Relaxed structures from a DFT study of a free-standing (210) film of 11 cation layers cut from rock salt (Fm-3m) MgO; bare

They can include metastable forms, forms that only their symmetry keeps from distorting, and reference structures, such as a clean host or a free molecule. Many lattices were held, and may come from another functional. Learned potentials proposed many of the starting structures, and made any amorphous part.

A film (11 Mg and 11 O atoms), relaxed in r2SCAN+rVV10:
22
Lattice="4.1869 0 0 2.0934 4.6811 0 0 0 23.4" pbc="T T F"
O 4.185 1.715 7.001
Mg 2.091 1.676 7.086
Mg 4.185 0.028 8.041
O 4.185 4.664 8.026
O 2.091 2.81 8.803
Mg 4.185 2.807 8.775
Mg 2.091 0.923 9.855
O 4.185 0.943 9.855
Mg 2.091 3.742 10.764
O 4.185 3.734 10.76
O 2.091 1.873 11.7
Mg 4.185 1.873 11.7
Mg 2.091 0.003 12.636
O 4.185 0.011 12.64
Mg 2.091 2.822 13.545
O 4.185 2.802 13.545
O 2.091 0.935 14.597
Mg 4.185 0.938 14.625
Mg 4.185 3.717 15.359
O 2.091 3.762 15.374
Mg 2.091 2.07 16.313
O 4.185 2.03 16.399
